Relaxed structures from a DFT study of Se on S's site in free-standing monolayer 1T-HfS2

They can include metastable forms and reference structures, such as a clean host or a free molecule. Learned potentials proposed many of the starting structures, and made any amorphous part.

A slab (Hf36S71Se, charge -2), relaxed in r2SCAN+rVV10:
108
Lattice="21.7999 0 0 -10.8999 18.8793 0 0 0 19" pbc="T T F"
S 12.715 1.046 7.949
S 10.899 4.194 7.941
S 0.001 10.485 7.94
S 7.268 10.484 7.939
S 14.534 10.487 7.939
S 1.818 13.631 7.947
S 5.45 13.631 7.946
S -3.634 16.78 7.943
S -0.001 16.78 7.949
S 3.634 16.779 7.933
S 5.446 1.046 7.967
S 9.083 1.046 7.955
S 16.356 1.046 7.955
S 1.809 1.053 7.999
S 19.997 1.053 7.994
S 0.003 4.181 7.997
S 3.636 4.193 7.96
S 7.267 4.195 7.961
S 14.533 4.195 7.953
S 18.168 4.194 7.952
S -1.811 7.336 7.961
S 1.816 7.335 7.964
S 5.453 7.339 7.96
S 9.082 7.339 7.956
S 12.717 7.34 7.953
S 16.35 7.34 7.954
S -3.632 10.488 7.952
S 3.634 10.485 7.952
S 10.901 10.487 7.952
S -5.448 13.634 7.954
S -1.818 13.632 7.951
S 9.086 13.63 7.951
S 12.717 13.631 7.955
S -7.266 16.785 7.963
S 7.27 16.784 7.953
S 10.903 16.779 7.952
Hf 5.455 3.145 9.408
Hf 9.085 3.144 9.395
Hf 12.717 3.144 9.39
Hf 16.347 3.145 9.398
Hf 1.836 3.154 9.43
Hf 19.966 3.155 9.423
Hf -3.634 6.294 9.4
Hf 0.002 6.293 9.411
Hf 3.637 6.294 9.406
Hf 7.269 6.292 9.398
Hf 10.901 6.291 9.394
Hf 14.533 6.292 9.39
Hf -5.449 9.438 9.391
Hf -1.815 9.437 9.393
Hf 1.818 9.437 9.394
Hf 5.451 9.438 9.393
Hf 9.084 9.438 9.392
Hf 12.718 9.438 9.392
Hf -7.265 12.584 9.392
Hf -3.632 12.584 9.392
Hf 0.001 12.583 9.389
Hf 3.634 12.584 9.387
Hf 7.267 12.583 9.387
Hf 10.901 12.583 9.392
Hf -9.081 15.727 9.401
Hf -5.45 15.73 9.397
Hf -1.816 15.73 9.391
Hf 1.818 15.73 9.386
Hf 5.451 15.73 9.384
Hf 9.083 15.726 9.396
Hf -7.265 18.876 9.415
Hf -3.632 18.877 9.397
Hf 0.001 18.876 9.39
Hf 3.635 18.877 9.385
Hf 7.266 18.876 9.404
Hf 10.9 18.857 9.427
S 10.903 2.092 10.83
S 14.528 2.092 10.843
S 18.145 2.09 10.847
S 5.458 5.248 10.843
S 9.086 5.243 10.835
S 12.719 5.242 10.831
S 16.344 5.245 10.835
S -3.634 8.395 10.847
S 0.001 8.397 10.839
S 7.268 8.391 10.834
S 10.901 8.39 10.845
S 14.534 8.388 10.831
S -5.446 11.535 10.83
S -1.815 11.538 10.83
S 1.819 11.539 10.829
S 5.449 11.539 10.828
S 9.083 11.536 10.83
S 12.717 11.535 10.831
S -7.262 14.675 10.849
S -3.629 14.678 10.832
S 0.003 14.681 10.839
S 3.634 14.68 10.824
S 7.261 14.677 10.841
S 10.899 14.673 10.835
S -5.442 17.824 10.842
S -1.811 17.826 10.831
S 1.817 17.826 10.825
S 5.444 17.823 10.83
S 9.067 17.81 10.847
S 3.655 2.092 10.856
S 7.276 2.094 10.853
S -1.824 5.263 10.85
S 1.824 5.264 10.854
S 3.636 8.398 10.851
S -9.07 17.809 10.853
Se -0.001 2.095 11.067

A slab (Hf36S71Se, charge +1, net moment 1 μB), relaxed in HSE06:
108
Lattice="21.8967 0 0 -10.9484 18.9631 0 0 0 19" pbc="T T F"
S 0.074 4.198 7.84
S 18.155 4.197 7.848
S 20.085 0.974 7.873
S 3.788 4.271 7.895
S 14.453 4.269 7.91
S -1.828 7.397 7.874
S 1.873 7.389 7.944
S 16.366 7.386 7.94
S -3.66 10.559 7.932
S 0.014 10.562 7.94
S 7.299 16.788 7.946
S 10.952 16.764 7.923
S 1.759 1.065 8.024
S 5.478 1.068 8.045
S 5.503 7.365 8.033
S 12.736 7.362 8.029
S 3.675 10.539 7.989
S 7.3 10.497 8.01
S 10.938 10.494 8.002
S 14.569 10.534 7.972
S 9.119 13.599 7.962
S -5.481 13.712 7.986
S -1.82 13.721 7.988
S 1.837 13.718 8.004
S 5.474 13.687 8.006
S 12.772 13.676 7.987
S -7.309 16.865 7.997
S -3.649 16.871 8.012
S 0.01 16.873 8.024
S 3.666 16.878 8.025
S 9.127 1.067 8.067
S 12.778 1.067 8.065
S 16.503 1.081 8.072
S 7.311 4.212 8.066
S 10.931 4.211 8.068
S 9.119 7.348 8.064
Hf -1.838 3.226 9.05
Hf 2.039 3.291 9.163
Hf 16.19 3.304 9.198
Hf -3.657 6.374 9.309
Hf 0 6.366 9.309
Hf -1.825 9.511 9.339
Hf 10.916 18.801 9.313
Hf -5.473 9.508 9.366
Hf 1.82 9.507 9.378
Hf 12.756 9.497 9.448
Hf -7.291 12.631 9.414
Hf 3.643 12.635 9.433
Hf 7.294 12.605 9.439
Hf 10.951 12.602 9.429
Hf -3.647 12.659 9.401
Hf 0 12.66 9.412
Hf 9.124 15.689 9.368
Hf 12.793 15.746 9.433
Hf -5.474 15.803 9.432
Hf 7.36 18.824 9.354
Hf -7.307 18.952 9.433
Hf 5.545 3.152 9.512
Hf 9.119 3.159 9.515
Hf 12.69 3.155 9.524
Hf 7.306 6.329 9.52
Hf 10.933 6.331 9.519
Hf 3.68 6.403 9.454
Hf 14.556 6.411 9.457
Hf 5.486 9.496 9.459
Hf 9.121 9.466 9.479
Hf -1.823 15.804 9.452
Hf 1.83 15.807 9.454
Hf 5.463 15.758 9.454
Hf -3.65 18.945 9.464
Hf 0.002 18.947 9.474
Hf 3.666 18.96 9.47
S -1.832 5.227 10.64
S 1.785 5.205 10.74
S 3.541 2.163 10.813
S 14.686 2.176 10.841
S 16.454 5.225 10.754
S -3.637 8.408 10.778
S -0.019 8.402 10.78
S -5.463 11.579 10.831
S -1.827 11.569 10.816
S 1.811 11.578 10.845
S 10.947 14.717 10.847
S 9.137 17.764 10.792
S -9.18 17.921 10.83
S 7.285 2.091 10.95
S 5.44 5.275 10.906
S 9.119 5.267 10.95
S 12.797 5.285 10.91
S 3.613 8.44 10.88
S 7.287 8.441 10.927
S 10.958 8.444 10.923
S 14.629 8.45 10.874
S 5.463 11.587 10.883
S 9.126 11.586 10.881
S 12.786 11.588 10.869
S -7.301 14.74 10.871
S -3.657 14.742 10.867
S 0.005 14.744 10.878
S 3.657 14.745 10.89
S 7.311 14.719 10.858
S -5.51 17.916 10.879
S -1.828 17.903 10.9
S 1.857 17.92 10.902
S 5.546 17.928 10.856
S 18.971 1.929 11
S 10.949 2.094 10.958
Se -0.681 1.927 11.16

A slab (Hf36S71Se, net moment 2 μB), relaxed in HSE06:
108
Lattice="21.8967 0 0 -10.9484 18.9631 0 0 0 19" pbc="T T F"
S 0.077 4.198 7.842
S 20.087 0.98 7.874
S 18.153 4.201 7.851
S 3.782 4.269 7.893
S 14.457 4.274 7.907
S -1.83 7.4 7.877
S 1.873 7.389 7.936
S 16.365 7.39 7.944
S -3.662 10.562 7.942
S 0.011 10.563 7.942
S 7.301 16.792 7.935
S 10.957 16.766 7.917
S 1.766 1.069 8.026
S 5.479 1.066 8.043
S 5.502 7.367 8.02
S 9.12 7.352 8.048
S 12.737 7.367 8.025
S 3.672 10.541 7.978
S 7.302 10.498 7.998
S 10.942 10.497 7.998
S 14.572 10.538 7.979
S 9.123 13.602 7.956
S -5.479 13.714 7.999
S -1.823 13.724 7.998
S 1.833 13.721 8.003
S 5.474 13.69 7.994
S 12.775 13.677 7.99
S -7.302 16.867 8.008
S -3.648 16.875 8.027
S 0.006 16.878 8.032
S 3.662 16.883 8.023
S 9.125 1.067 8.069
S 12.775 1.069 8.061
S 16.498 1.088 8.073
S 7.314 4.214 8.053
S 10.929 4.216 8.059
Hf -1.839 3.234 9.055
Hf 2.044 3.287 9.183
Hf 16.179 3.303 9.213
Hf -3.661 6.37 9.314
Hf 0.006 6.362 9.308
Hf -1.825 9.504 9.343
Hf 7.36 18.826 9.349
Hf 10.921 18.801 9.308
Hf 3.648 0 9.447
Hf 3.69 6.391 9.449
Hf -5.477 9.501 9.376
Hf 1.824 9.498 9.373
Hf 5.487 9.487 9.445
Hf 12.754 9.489 9.449
Hf -7.291 12.631 9.425
Hf 3.644 12.635 9.426
Hf 7.295 12.601 9.428
Hf 10.952 12.599 9.428
Hf -3.647 12.657 9.415
Hf 0.001 12.658 9.416
Hf 9.125 15.69 9.364
Hf 12.795 15.75 9.436
Hf -5.473 15.808 9.446
Hf 5.463 15.763 9.446
Hf 14.609 0.006 9.473
Hf 5.55 3.157 9.505
Hf 9.115 3.16 9.515
Hf 12.679 3.159 9.519
Hf 7.308 6.322 9.505
Hf 10.928 6.324 9.511
Hf 14.547 6.402 9.459
Hf 9.12 9.459 9.471
Hf -1.823 15.812 9.465
Hf 1.829 15.813 9.455
Hf -3.649 18.959 9.481
Hf 0 18.96 9.487
S -1.831 5.227 10.647
S 1.786 5.21 10.746
S 3.548 2.159 10.828
S 14.681 2.172 10.849
S 16.452 5.226 10.763
S -3.636 8.404 10.787
S -0.014 8.399 10.783
S -5.464 11.576 10.845
S -1.824 11.565 10.825
S 1.816 11.574 10.843
S 7.312 14.716 10.85
S 10.944 14.715 10.846
S 9.137 17.763 10.786
S -9.184 17.92 10.835
S 5.446 5.275 10.91
S 9.116 5.266 10.949
S 12.789 5.282 10.918
S 3.619 8.437 10.874
S 7.285 8.437 10.918
S 10.954 8.44 10.921
S 14.625 8.444 10.883
S 5.464 11.584 10.871
S 9.122 11.584 10.878
S 12.783 11.585 10.873
S -7.304 14.74 10.883
S -3.656 14.741 10.882
S 0.009 14.741 10.884
S 3.661 14.743 10.886
S -5.51 17.915 10.895
S -1.827 17.903 10.917
S 1.86 17.918 10.908
S 5.549 17.926 10.854
S 18.977 1.926 10.998
S 7.286 2.091 10.961
S 10.949 2.092 10.969
Se -0.67 1.925 11.158

A slab (Hf36S71Se, charge +2), relaxed in rev-vdW-DF2:
108
Lattice="21.7761 0 0 -10.888 18.8586 0 0 0 19" pbc="T T F"
S 0.084 4.194 7.839
S 18.04 4.199 7.85
S 19.977 0.971 7.858
S -1.822 7.37 7.895
S 1.771 1.054 8.029
S 3.774 4.246 7.979
S 14.366 4.248 8
S 1.885 7.353 7.989
S 16.251 7.352 8.001
S -3.652 10.506 7.985
S 0.017 10.508 7.982
S 9.073 13.508 8.018
S -5.459 13.635 8.046
S 1.83 13.642 8.047
S -1.815 13.651 8.038
S 7.257 16.687 7.97
S 10.899 16.66 7.955
S 5.454 1.078 8.115
S 9.074 1.077 8.149
S 12.697 1.079 8.13
S 16.39 1.071 8.072
S 5.48 7.315 8.124
S 12.661 7.314 8.133
S 7.267 10.424 8.099
S 10.876 10.422 8.101
S 3.669 10.478 8.05
S 14.474 10.474 8.055
S 5.451 13.608 8.053
S 12.697 13.596 8.052
S -7.267 16.766 8.052
S -3.63 16.785 8.079
S 0.004 16.788 8.083
S 3.642 16.782 8.065
S 7.268 4.191 8.178
S 10.871 4.192 8.183
S 9.07 7.301 8.176
Hf -1.833 3.21 9.027
Hf 1.999 3.262 9.216
Hf 16.128 3.274 9.255
Hf -0.005 6.332 9.34
Hf 10.863 18.716 9.323
Hf -3.633 6.34 9.352
Hf -5.438 9.453 9.441
Hf -1.815 9.459 9.387
Hf 1.805 9.452 9.434
Hf 9.073 15.625 9.407
Hf 7.311 18.74 9.364
Hf 7.257 12.544 9.517
Hf 10.886 12.542 9.518
Hf -7.25 12.56 9.5
Hf -3.628 12.589 9.472
Hf 0 12.59 9.471
Hf 3.622 12.564 9.497
Hf -5.446 15.715 9.505
Hf -1.813 15.714 9.525
Hf 1.821 15.719 9.511
Hf 5.435 15.672 9.507
Hf 12.718 15.66 9.503
Hf -7.269 18.845 9.489
Hf 3.645 18.853 9.518
Hf 5.499 3.129 9.628
Hf 9.067 3.141 9.635
Hf 12.633 3.131 9.641
Hf 7.26 6.293 9.646
Hf 3.65 6.364 9.551
Hf 14.484 6.37 9.569
Hf 5.454 9.447 9.554
Hf 9.069 9.414 9.597
Hf 12.685 9.447 9.56
Hf -3.631 18.837 9.55
Hf 0.002 18.839 9.555
Hf 10.875 6.293 9.652
S -1.818 5.187 10.675
S 1.741 5.164 10.812
S 16.399 5.178 10.834
S -3.606 8.356 10.846
S -0.024 8.35 10.838
S 9.084 17.689 10.829
S 3.484 2.139 10.896
S 14.638 2.147 10.922
S -5.428 11.515 10.926
S -1.814 11.499 10.891
S 1.799 11.514 10.921
S -3.638 14.659 10.95
S 7.273 14.654 10.927
S 10.877 14.652 10.925
S -9.149 17.837 10.89
S 5.531 17.841 10.907
S 18.83 1.947 10.988
S 5.39 5.242 11.032
S 12.742 5.246 11.044
S 3.575 8.397 10.971
S 7.237 8.4 11.05
S 14.565 8.404 10.983
S 5.427 11.531 10.977
S 9.071 11.537 10.992
S 12.717 11.531 10.982
S -7.266 14.667 10.957
S 0.009 14.659 10.951
S 3.642 14.669 10.958
S -5.492 17.813 10.968
S -1.817 17.796 10.998
S 1.858 17.813 10.981
S 7.236 2.065 11.064
S 10.895 2.066 11.071
S 9.066 5.23 11.093
S 10.9 8.402 11.054
Se -0.644 1.944 11.161

A slab (Hf36S71Se), relaxed in rev-vdW-DF2:
108
Lattice="21.7761 0 0 -10.888 18.8586 0 0 0 19" pbc="T T F"
S 5.437 1.047 7.947
S 9.072 1.048 7.935
S 12.704 1.048 7.936
S 16.338 1.048 7.95
S 7.258 4.19 7.939
S 10.888 4.191 7.935
S 14.518 4.19 7.942
S -1.811 7.328 7.95
S 1.811 7.329 7.949
S 5.442 7.334 7.939
S 9.073 7.334 7.934
S 12.704 7.333 7.934
S 16.334 7.333 7.941
S -3.629 10.476 7.935
S 0 10.475 7.936
S 3.628 10.476 7.936
S 7.258 10.478 7.934
S 10.888 10.478 7.933
S 14.518 10.477 7.934
S -5.445 13.621 7.934
S -1.815 13.62 7.932
S 1.815 13.62 7.933
S 5.444 13.622 7.936
S 9.073 13.622 7.94
S 12.703 13.622 7.939
S -7.262 16.769 7.947
S -3.631 16.764 7.934
S 0 16.764 7.932
S 3.631 16.764 7.937
S 7.261 16.769 7.949
S 1.801 1.056 7.982
S 19.974 1.055 7.982
S 0 4.176 7.983
S 3.63 4.191 7.959
S 18.146 4.191 7.961
S 10.888 16.763 7.959
Hf 3.633 -0.002 9.411
Hf 7.26 0 9.385
Hf 10.888 0 9.383
Hf 14.516 -0.001 9.387
Hf 5.45 3.143 9.399
Hf 9.074 3.144 9.385
Hf 12.701 3.143 9.386
Hf 16.326 3.143 9.401
Hf 1.831 3.153 9.419
Hf 19.945 3.152 9.42
Hf -3.632 6.292 9.401
Hf 0 6.291 9.412
Hf 3.632 6.292 9.399
Hf 7.26 6.287 9.385
Hf 10.888 6.287 9.383
Hf 14.516 6.287 9.387
Hf -5.445 9.43 9.385
Hf -1.815 9.431 9.387
Hf 1.815 9.431 9.386
Hf 5.445 9.431 9.384
Hf 9.073 9.429 9.382
Hf 12.702 9.43 9.382
Hf -7.259 12.572 9.384
Hf -3.629 12.573 9.382
Hf 0 12.573 9.382
Hf 3.629 12.573 9.383
Hf 7.258 12.572 9.385
Hf 10.888 12.571 9.385
Hf -9.071 15.711 9.399
Hf -5.443 15.715 9.385
Hf -1.814 15.715 9.381
Hf 1.814 15.715 9.382
Hf 5.443 15.714 9.387
Hf 9.07 15.711 9.4
Hf 10.888 18.841 9.419
Hf 7.255 18.857 9.412
S 7.268 2.093 10.839
S 10.888 2.094 10.834
S 14.508 2.093 10.841
S 5.452 5.243 10.842
S 9.076 5.239 10.834
S 12.7 5.239 10.835
S 16.324 5.243 10.845
S -3.632 8.391 10.841
S 0 8.393 10.845
S 3.632 8.391 10.84
S 7.261 8.384 10.833
S 10.888 8.382 10.831
S 14.516 8.384 10.834
S -5.443 11.526 10.832
S -1.815 11.528 10.833
S 1.814 11.528 10.833
S 5.443 11.525 10.833
S 9.073 11.522 10.833
S 12.704 11.523 10.833
S -7.252 14.662 10.839
S -3.627 14.667 10.832
S -0.001 14.668 10.831
S 3.626 14.667 10.833
S 7.252 14.662 10.84
S 10.888 14.659 10.843
S -5.434 17.805 10.843
S -1.813 17.809 10.832
S 1.812 17.809 10.834
S 5.434 17.805 10.845
S 3.65 2.093 10.858
S 18.126 2.093 10.86
S -1.823 5.258 10.86
S 1.823 5.258 10.859
S -9.061 17.794 10.858
S 9.061 17.795 10.859
Se 0.001 2.095 11.068
